Relaxed point defects in GdNi2Al (Pmma)

Each is one defect in a periodic cell, named by the atoms that it adds and removes. Nearby atoms may have rearranged, and its site needn't be the most stable one. Unless it was free, the lattice is the bulk crystal's, which may come from another functional.

One Gd vacancy (Al16Gd15Ni32, net moment 7.2 μB), relaxed in r2SCAN:
63
Lattice="-5.0398 7.9572 0 5.0398 7.9572 0 0 0 -13.1418" pbc="T T T"
Ni -2.514 3.982 -13.14
Ni 0.004 3.979 -13.133
Ni 2.516 3.979 -13.133
Ni -5.036 7.957 -13.133
Ni -2.524 7.957 -13.133
Ni -0.006 7.953 -13.14
Ni 2.525 7.953 -13.14
Ni -0.006 11.94 -13.14
Ni 1.26 1.989 -12.35
Ni -3.78 5.976 -12.321
Ni 1.26 5.96 -12.321
Ni 1.26 9.946 -12.338
Gd -1.242 1.989 -11.215
Gd -1.26 5.968 -11.21
Gd 3.78 5.968 -11.21
Gd -1.278 9.946 -11.215
Al 1.26 7.973 -10.995
Al 1.26 11.92 -10.995
Al 1.26 3.951 -10.916
Al -3.78 7.985 -10.916
Al -1.157 3.947 -8.749
Al -1.363 7.988 -8.749
Al 3.883 7.988 -8.749
Al -1.363 11.905 -8.749
Gd 1.26 6.024 -8.488
Gd 1.26 13.869 -8.488
Gd 1.26 9.946 -8.435
Ni -1.081 1.989 -7.413
Ni -1.26 5.968 -7.432
Ni 3.78 5.968 -7.432
Ni -1.439 9.946 -7.413
Ni -2.5 3.952 -6.604
Ni 0.005 4.005 -6.563
Ni 2.515 4.005 -6.563
Ni -2.525 7.931 -6.563
Ni -0.02 7.984 -6.604
Ni 2.539 7.984 -6.604
Ni -0.02 11.909 -6.604
Ni 0.005 15.888 -6.563
Ni 1.26 1.989 -5.999
Ni 1.26 5.997 -5.758
Ni 1.26 13.896 -5.758
Ni 1.26 9.946 -5.724
Gd -1.252 1.989 -4.698
Gd -1.26 5.968 -4.686
Gd 3.78 5.968 -4.686
Gd -1.268 9.946 -4.698
Al 1.26 3.954 -4.458
Al -3.78 7.982 -4.458
Al 1.26 7.962 -4.415
Al 1.26 11.931 -4.415
Al -1.262 3.971 -2.171
Al -1.258 7.964 -2.171
Al 3.778 7.964 -2.171
Al -1.258 11.929 -2.171
Gd 1.26 1.989 -1.923
Gd -3.78 5.983 -1.921
Gd 1.26 5.953 -1.921
Gd 1.26 9.946 -1.916
Ni -1.257 1.989 -0.813
Ni -1.26 5.968 -0.823
Ni 3.78 5.968 -0.823
Ni -1.263 9.946 -0.813

One Ni vacancy (Al16Gd16Ni31, net moment 0.1 μB), relaxed in r2SCAN:
63
Lattice="-5.0398 7.9572 0 5.0398 7.9572 0 0 0 -13.1418" pbc="T T T"
Ni -0.019 4.019 -13.119
Ni 2.539 4.019 -13.119
Ni -2.501 7.917 -13.119
Ni -0.019 15.874 -13.119
Ni -3.78 5.976 -12.304
Ni 1.26 5.959 -12.304
Ni 1.26 9.946 -12.337
Gd -1.204 1.989 -11.309
Gd -1.316 9.946 -11.309
Gd -1.26 5.968 -11.225
Gd 3.78 5.968 -11.225
Al 1.26 3.92 -11.011
Al -3.78 8.015 -11.011
Al 1.26 7.972 -10.985
Al 1.26 11.921 -10.985
Al -1.263 3.959 -8.745
Al -1.257 7.977 -8.745
Al 3.777 7.977 -8.745
Al -1.257 11.916 -8.745
Gd -3.78 5.974 -8.483
Gd 1.26 5.962 -8.483
Gd 1.26 9.946 -8.506
Gd 1.26 1.989 -8.448
Ni -1.26 5.968 -7.424
Ni 3.78 5.968 -7.424
Ni -1.237 9.946 -7.378
Ni 3.757 9.946 -7.378
Ni -2.523 3.988 -6.58
Ni -0.001 3.978 -6.561
Ni 0.003 7.947 -6.58
Ni 2.517 7.947 -6.58
Ni -2.519 7.958 -6.561
Ni 5.038 7.958 -6.561
Ni -2.519 11.935 -6.561
Ni 0.003 11.946 -6.58
Ni 1.26 9.946 -5.764
Ni 1.26 1.989 -5.744
Ni 1.26 5.948 -5.73
Ni -3.78 5.988 -5.73
Gd -1.26 5.968 -4.667
Gd 3.78 5.968 -4.667
Gd -1.252 1.989 -4.647
Gd -1.268 9.946 -4.647
Al 1.26 7.957 -4.426
Al 1.26 11.936 -4.426
Al 1.26 3.946 -4.345
Al -3.78 7.989 -4.345
Al -1.231 3.973 -2.187
Al -1.289 7.963 -2.187
Al 3.809 7.963 -2.187
Al -1.289 11.93 -2.187
Gd 1.26 9.946 -1.955
Gd 1.26 6.006 -1.92
Gd 1.26 13.887 -1.92
Gd 1.26 1.989 -1.568
Ni -1.26 5.968 -0.854
Ni 3.78 5.968 -0.854
Ni -1.18 9.946 -0.863
Ni 3.7 9.946 -0.863
Ni -2.521 3.986 -0.008
Ni 0.001 7.95 -0.008
Ni 2.519 7.95 -0.008
Ni 0.001 11.943 -0.008

One Al vacancy (Al15Gd16Ni32), relaxed in r2SCAN:
63
Lattice="-5.0398 7.9572 0 5.0398 7.9572 0 0 0 -13.1418" pbc="T T T"
Ni -2.519 3.981 -13.128
Ni -0.001 3.976 -13.128
Ni -0.003 7.957 -13.122
Ni 2.523 7.957 -13.122
Ni -2.519 11.934 -13.128
Ni -0.001 11.938 -13.128
Ni -3.78 6.02 -12.358
Ni -3.78 9.894 -12.358
Ni 1.26 5.971 -12.285
Ni 1.26 9.943 -12.285
Gd -1.232 1.963 -11.238
Gd -1.288 5.995 -11.238
Gd -1.288 9.92 -11.238
Gd -1.232 13.952 -11.238
Al 1.26 3.962 -10.986
Al 1.26 11.952 -10.986
Al 1.26 7.957 -10.949
Al -1.26 3.979 -8.751
Al -1.26 11.936 -8.751
Al -1.186 7.957 -8.699
Al 3.706 7.957 -8.699
Gd 1.26 5.936 -8.473
Gd -3.78 5.995 -8.503
Gd -3.78 9.919 -8.503
Gd 1.26 9.978 -8.473
Ni -1.257 1.999 -7.387
Ni -1.263 5.958 -7.387
Ni -1.263 9.956 -7.387
Ni -1.257 13.916 -7.387
Ni 0.003 3.978 -6.58
Ni 2.517 3.978 -6.58
Ni -5.034 7.957 -6.594
Ni -2.526 7.957 -6.594
Ni 0.009 7.957 -6.553
Ni 2.511 7.957 -6.553
Ni 0.003 11.936 -6.58
Ni 2.517 11.936 -6.58
Ni 1.26 1.988 -5.768
Ni -3.78 5.969 -5.768
Ni 1.26 5.97 -5.735
Ni 1.26 9.944 -5.735
Gd -1.26 5.974 -4.655
Gd 3.78 5.974 -4.655
Gd -1.26 9.94 -4.655
Gd 3.78 9.94 -4.655
Al 1.26 3.972 -4.406
Al -3.78 7.957 -4.417
Al 1.26 7.957 -4.372
Al 1.26 11.942 -4.406
Al -1.26 3.979 -2.163
Al -1.26 11.936 -2.163
Al -1.27 7.957 -2.14
Al 3.79 7.957 -2.14
Gd 1.26 1.993 -1.915
Gd 1.26 5.961 -1.887
Gd 1.26 9.953 -1.887
Gd 1.26 13.922 -1.915
Ni -1.263 1.995 -0.82
Ni -1.257 5.962 -0.82
Ni 3.777 5.962 -0.82
Ni -1.257 9.953 -0.82
Ni -5.003 7.957 -0.005
Ni -2.557 7.957 -0.005
